Relaxed structures: I4/mmm Pt2Si(101) on R-3 ZnPtF6(01-12)

7 cells of Pt2Si(101) on 4 of ZnPtF6(01-12), with [1-5-1] along [01-1-1]; the film is strained by +5.0% and +1.9% in the plane and −3.3% along its normal. The learned potential PET-MAD placed the film on the substrate, for up to three pairs of terminations. DFT then relaxed up to 6 Å on each side of the interface, with the rest of the substrate held and the rest of the film rigid, and the same atoms of each slab alone.

The interface (120 F, 76 Pt, 28 Si and 20 Zn atoms), relaxed in r2SCAN+rVV10:
244
Lattice="0 10.7705 0 -9.7692 -5.3852 0 0 0 44.8" pbc="T T F"
F -6.603 -0.478 7.196
F -1.718 -0.479 7.196
F -6.603 4.907 7.196
F -1.718 4.907 7.196
F -8.186 -2.386 8.348
F -8.186 2.999 8.348
F -3.301 2.999 8.348
F -3.301 8.384 8.348
F -8.896 0.302 8.368
F -4.011 0.302 8.368
F -8.896 5.687 8.368
F -4.011 5.687 8.368
Pt -7.329 -0.724 8.922
Pt -2.444 -0.724 8.922
Pt -7.329 4.661 8.922
Pt -2.444 4.661 8.922
Zn -9.69 -3.44 9.107
Zn -9.69 1.945 9.107
Zn -4.805 1.945 9.107
Zn -4.805 7.33 9.107
F -5.757 -1.749 9.451
F -6.488 0.951 9.476
F -1.604 0.951 9.476
F -5.757 3.636 9.451
F -0.873 3.636 9.451
F -6.488 6.336 9.476
F -1.604 6.336 9.476
F -0.873 9.021 9.451
F -8.093 -1.006 10.743
F -3.208 -1.006 10.743
F -8.093 4.379 10.743
F -3.208 4.379 10.743
F -8.924 -3.7 10.894
F -8.924 1.685 10.894
F -4.04 1.685 10.894
F -4.04 7.071 10.894
F -6.443 -2.967 12.018
F -5.683 -0.237 12.036
F -0.798 -0.237 12.036
F -6.443 2.418 12.018
F -1.558 2.418 12.018
F -5.683 5.148 12.036
F -0.798 5.148 12.036
F -1.558 7.803 12.018
Pt -9.762 -3.95 12.636
Zn -7.335 -1.255 12.593
Zn -2.45 -1.255 12.593
Pt -9.762 1.435 12.636
Pt -4.877 1.435 12.636
Zn -7.335 4.13 12.593
Zn -2.45 4.13 12.593
Pt -4.877 6.82 12.636
F -8.972 -2.267 13.196
F -8.18 0.464 13.211
F -3.296 0.464 13.211
F -8.972 3.119 13.196
F -4.087 3.119 13.196
F -8.18 5.849 13.211
F -3.296 5.849 13.211
F -4.087 8.504 13.196
F -5.676 1.187 14.388
F -0.791 1.187 14.388
F -5.676 6.572 14.388
F -0.791 6.572 14.388
F -6.535 -1.493 14.455
F -6.535 3.893 14.455
F -1.651 3.893 14.455
F -1.651 9.278 14.455
F -8.124 -3.424 15.647
F -8.916 -0.769 15.632
F -4.031 -0.769 15.632
F -8.124 1.961 15.647
F -3.24 1.961 15.647
F -8.916 4.616 15.632
F -4.031 4.616 15.632
F -3.24 7.346 15.647
Pt -7.327 -1.738 16.223
Zn -4.885 0.955 16.223
Zn 0 0.955 16.223
Pt -7.327 3.647 16.223
Pt -2.442 3.647 16.223
Zn -4.885 6.34 16.223
Zn 0 6.34 16.223
Pt -2.442 9.033 16.223
F -5.738 -2.707 16.815
F -6.529 -0.051 16.8
F -1.645 -0.051 16.8
F -5.738 2.679 16.815
F -0.853 2.679 16.815
F -6.529 5.334 16.8
F -1.645 5.334 16.8
F -0.853 8.064 16.815
F -8.118 -1.983 17.991
F -8.118 3.402 17.991
F -3.234 3.402 17.991
F -3.234 8.787 17.991
F -8.978 -4.663 18.059
F -8.978 0.723 18.059
F -4.093 0.723 18.059
F -4.093 6.108 18.059
F -6.473 1.446 19.236
F -1.589 1.446 19.236
F -6.473 6.831 19.236
F -1.589 6.831 19.236
F -5.682 -1.209 19.25
F -5.682 4.176 19.25
F -0.797 4.176 19.25
F -0.797 9.561 19.25
Pt -4.9 0.462 19.804
Pt -0.016 0.488 19.787
Zn -7.325 3.163 19.844
Zn -2.45 3.157 19.839
Pt -4.885 5.857 19.815
Pt -0.014 5.859 19.808
Zn -7.314 -2.223 19.853
Zn -2.357 8.542 20.007
F -8.993 -3.22 20.352
F -8.21 -0.507 20.394
F -3.358 -0.534 20.417
F -4.103 2.14 20.39
F -8.986 2.15 20.387
F -8.23 4.868 20.412
F -3.323 4.874 20.433
F -4.038 7.498 20.445
F -5.75 0.134 21.529
F -0.946 0.411 21.468
F -0.893 5.649 21.549
F -6.534 -2.594 21.63
F -5.679 5.564 21.572
F -6.597 2.827 21.716
F -1.798 2.858 21.718
F -1.656 8.691 21.853
F -9.093 -1.895 22.729
F -8.27 0.724 22.822
F -3.474 0.718 22.797
F -8.932 3.327 22.956
F -4.083 3.514 22.963
F -8.502 6.046 22.951
Zn -0.587 10.071 22.966
Zn -5.085 -0.441 23.284
Zn -0.217 5.101 23.312
Pt -7.616 -3.03 23.376
Pt -2.595 2.332 23.446
Zn -5.119 5.125 23.393
Pt -7.36 2.317 23.463
F -3.941 -1.877 23.872
F -6.722 -1.332 23.941
F -1.19 1.095 23.936
F -5.813 1.269 24.03
F -3.492 6.032 23.984
F -1.65 3.901 24.15
F -6.166 6.614 24.095
F -6.489 3.91 24.208
Pt -2.432 7.673 24.297
F -0.874 6.463 24.534
F -1.312 9.271 24.594
F -9.057 -3.054 25.134
F -8.106 1.85 25.178
F -3.381 1.931 25.162
F -5.354 -2.564 25.922
Si -9.152 -3.097 26.786
Pt -2.519 7.68 27.06
Pt -8.213 3.16 27.163
Pt -4.029 3.928 27.208
Pt -5.378 0.111 27.33
Pt -1.175 0.816 27.273
Pt -9.549 -0.837 27.369
Pt -7.022 6.858 27.374
Si -4.861 -2.27 27.453
Si -3.501 1.572 27.581
Si -6.302 4.623 27.558
Si -2.12 5.395 27.575
Si -0.741 9.238 27.59
Si -7.709 0.775 27.667
Pt -7.216 -1.517 28.521
Pt -3.07 -0.773 28.471
Pt -5.905 2.417 28.525
Pt -1.738 3.12 28.511
Pt -4.494 6.284 28.454
Pt -0.267 6.963 28.517
Pt -8.739 5.374 28.599
Pt -9.17 -2.968 30.052
Pt -4.959 -2.207 30.052
Pt -7.755 0.869 30.103
Pt -3.587 1.624 30.063
Pt -6.37 4.746 30.059
Pt -2.19 5.486 30.057
Pt -0.815 9.312 30.08
Si -7.317 -1.452 30.84
Si -3.123 -0.667 30.831
Si -1.694 3.18 30.835
Si -4.509 6.272 30.822
Si -5.909 2.439 30.853
Si -8.719 5.531 30.877
Si -0.328 7.031 30.85
Pt -6.835 -3.738 31.591
Pt -9.626 -0.66 31.591
Pt -5.439 0.109 31.591
Pt -1.253 0.878 31.591
Pt -8.23 3.186 31.591
Pt -4.044 3.956 31.591
Pt -2.648 7.802 31.591
Pt -7.175 -1.468 33.229
Pt -2.988 -0.698 33.229
Pt -5.779 2.379 33.229
Pt -1.592 3.148 33.229
Pt -8.57 5.456 33.229
Pt -4.384 6.225 33.229
Pt -0.197 6.995 33.229
Si -9.474 -0.707 33.975
Si -5.287 0.062 33.975
Si -1.101 0.832 33.975
Si -8.079 3.14 33.975
Si -3.892 3.909 33.975
Si -6.683 6.986 33.975
Si -2.496 7.756 33.975
Pt -8.982 -3.018 34.774
Pt -4.795 -2.248 34.774
Pt -7.586 0.829 34.774
Pt -3.399 1.598 34.774
Pt -6.191 4.675 34.774
Pt -2.004 5.445 34.774
Pt -0.608 9.291 34.774
Pt -9.438 -0.683 36.331
Pt -5.251 0.086 36.331
Pt -1.064 0.856 36.331
Pt -8.042 3.164 36.331
Pt -3.855 3.933 36.331
Pt -6.647 7.01 36.331
Pt -2.46 7.78 36.331
Si -9.003 -2.954 37.264
Si -4.817 -2.185 37.264
Si -7.608 0.892 37.264
Si -3.421 1.662 37.264
Si -6.212 4.739 37.264
Si -2.025 5.508 37.264
Si -0.63 9.355 37.264
Pt -7.126 -1.429 37.586
Pt -2.939 -0.66 37.586
Pt -5.731 2.417 37.586
Pt -1.544 3.186 37.586
Pt -8.522 5.494 37.586
Pt -4.335 6.264 37.586
Pt -0.148 7.033 37.586

The strained slab of I4/mmm Pt2Si(101) alone (56 Pt and 28 Si atoms), relaxed in r2SCAN+rVV10:
84
Lattice="0 10.7705 0 -9.7692 -5.3852 0 0 0 24" pbc="T T F"
Pt -9.49 -4.89 6.827
Pt -8.095 -1.044 6.827
Pt -3.908 -0.274 6.827
Pt -6.699 2.803 6.827
Pt -2.513 3.572 6.827
Pt -5.303 6.65 6.827
Pt -1.117 7.419 6.827
Si -7.613 -3.363 7.177
Si -6.218 0.483 7.177
Si -2.031 1.253 7.177
Si -9.009 3.561 7.177
Si -4.822 4.33 7.177
Si -0.635 5.099 7.177
Si -3.426 8.177 7.177
Pt -5.779 -1.792 8.092
Pt -8.57 1.285 8.092
Pt -4.383 2.055 8.092
Pt -0.197 2.824 8.092
Pt -7.175 5.132 8.092
Pt -2.988 5.901 8.092
Pt -1.592 9.748 8.092
Pt -7.64 -3.294 9.646
Pt -6.244 0.553 9.646
Pt -2.058 1.322 9.646
Pt -9.036 3.63 9.646
Pt -4.849 4.399 9.646
Pt -0.662 5.169 9.646
Pt -3.453 8.246 9.646
Si -5.768 -1.748 10.44
Si -8.56 1.329 10.44
Si -4.373 2.098 10.44
Si -0.186 2.868 10.44
Si -7.164 5.176 10.44
Si -2.977 5.945 10.44
Si -1.582 9.792 10.44
Pt -9.478 -4.832 11.185
Pt -8.083 -0.986 11.185
Pt -3.896 -0.216 11.185
Pt -6.687 2.861 11.185
Pt -2.5 3.63 11.185
Pt -5.291 6.708 11.185
Pt -1.105 7.477 11.185
Pt -5.631 -1.793 12.824
Pt -8.422 1.284 12.824
Pt -4.236 2.054 12.824
Pt -0.049 2.823 12.824
Pt -7.027 5.131 12.824
Pt -2.84 5.9 12.824
Pt -1.444 9.747 12.824
Si -9.326 -4.879 13.57
Si -7.931 -1.032 13.57
Si -3.744 -0.263 13.57
Si -6.535 2.814 13.57
Si -2.348 3.584 13.57
Si -5.14 6.661 13.57
Si -0.953 7.43 13.57
Pt -7.438 -3.343 14.369
Pt -6.043 0.504 14.369
Pt -1.856 1.273 14.369
Pt -8.834 3.581 14.369
Pt -4.647 4.35 14.369
Pt -0.46 5.12 14.369
Pt -3.252 8.197 14.369
Pt -9.29 -4.855 15.926
Pt -7.894 -1.008 15.926
Pt -3.708 -0.239 15.926
Pt -6.499 2.839 15.926
Pt -2.312 3.608 15.926
Pt -5.103 6.685 15.926
Pt -0.916 7.455 15.926
Si -7.46 -3.279 16.858
Si -6.064 0.567 16.858
Si -1.878 1.337 16.858
Si -8.855 3.645 16.858
Si -4.669 4.414 16.858
Si -0.482 5.183 16.858
Si -3.273 8.26 16.858
Pt -5.583 -1.755 17.18
Pt -8.374 1.323 17.18
Pt -4.187 2.092 17.18
Pt 0 2.861 17.18
Pt -6.978 5.169 17.18
Pt -2.792 5.939 17.18
Pt -1.396 9.785 17.18
